Relaxed point defects in Cs2Cu3Ag3Si6Ge8S24 (P2)

Each is one defect in a periodic cell, named by the atoms that it adds and removes. Nearby atoms may have rearranged, and its site needn't be the most stable one. Unless it was free, the lattice is the bulk crystal's, which may come from another functional.

One Ge vacancy (Ag6Cs4Cu6Ge15S48Si12, net moment 2 μB), relaxed in r2SCAN+rVV10:
91
Lattice="0.006 9.9979 -9.9126 0 19.9958 0 10.0655 -9.9979 19.8278" pbc="T T T"
Si 0.04 14.943 -7.556
Si 0.035 24.959 -7.469
S 1.208 11.062 -6.315
S 1.476 15.958 -6.328
S 1.269 21.11 -6.337
S 1.479 25.979 -6.269
Cu 0.071 12.4 -4.979
Ag 0.033 17.519 -4.979
Ag 0.003 7.52 -4.931
Si 2.42 10.025 -4.932
Si 2.483 20.039 -4.925
Cu 0.014 22.486 -4.943
S 1.307 13.861 -3.673
S 1.341 23.875 -3.651
S 1.327 9.01 -3.38
S 1.333 19.028 -3.422
Ge 2.805 7.221 -2.767
Ge 2.803 17.22 -2.758
Ge 2.248 12.206 -2.168
Ge 2.292 22.227 -2.136
S 3.936 13.783 -1.412
S 3.967 23.798 -1.408
S 1.123 6.381 -1.237
S 1.122 16.346 -1.245
S 3.608 8.631 -0.991
S 3.58 18.633 -0.984
Cs 0.084 0.057 0.035
Cu 2.482 4.984 0.029
Cu 2.541 14.995 0
Si 5.03 17.424 0.017
Si 5.004 22.556 0.038
S 3.585 11.372 0.992
S 3.551 21.433 0.999
S 1.11 3.618 1.101
S 1.131 13.6 1.206
S 3.926 6.226 1.375
S 3.927 16.225 1.411
Ge 2.214 7.752 2.18
Ge 2.227 17.759 2.208
Ag 5.039 9.997 2.515
Ag 4.951 20.063 2.481
Ge 2.795 12.82 2.76
S 3.632 8.528 3.993
S 6.406 11.52 3.978
S 3.629 18.538 4.015
S 6.388 21.506 3.983
Cs 4.886 4.85 4.801
Cs 5.042 15.005 4.964
S 3.65 1.513 5.924
S 6.464 8.543 5.926
S 3.7 11.514 5.943
S 6.455 18.538 5.931
Ge 7.306 2.813 7.182
Ge 7.265 12.84 7.2
Ag 5.037 0.021 7.386
Ag 5.06 9.997 7.425
Ge 7.875 17.76 7.739
Ge 7.851 7.751 7.76
S 6.124 6.241 8.515
S 6.168 16.228 8.513
S 8.953 13.61 8.735
S 8.946 3.623 8.761
S 6.492 1.37 8.932
S 6.507 11.386 8.93
Si 5.053 -2.581 9.906
Si 5.033 2.593 9.915
Cu 7.511 5.027 9.922
Cs 10.057 10.033 9.937
Cu 7.547 15.004 9.941
S 6.498 -1.376 10.915
S 6.463 8.644 10.931
S 8.942 6.375 11.155
S 8.982 16.358 11.17
S 6.131 3.79 11.325
S 6.151 13.788 11.318
Ge 7.836 2.228 12.077
Ge 7.822 12.232 12.092
Ge 7.308 -2.787 12.686
Ge 7.28 7.225 12.687
S 8.768 -0.966 13.347
S 8.75 9.038 13.341
S 8.766 3.874 13.565
S 8.742 13.879 13.607
Si 7.616 0.048 14.851
Si 7.607 10.045 14.851
S 8.602 -4.018 16.237
S 8.611 5.996 16.199
S 8.818 1.131 16.277
S 8.825 11.107 16.272
Si 10.061 -5.029 17.423
Si 10.038 4.972 17.41
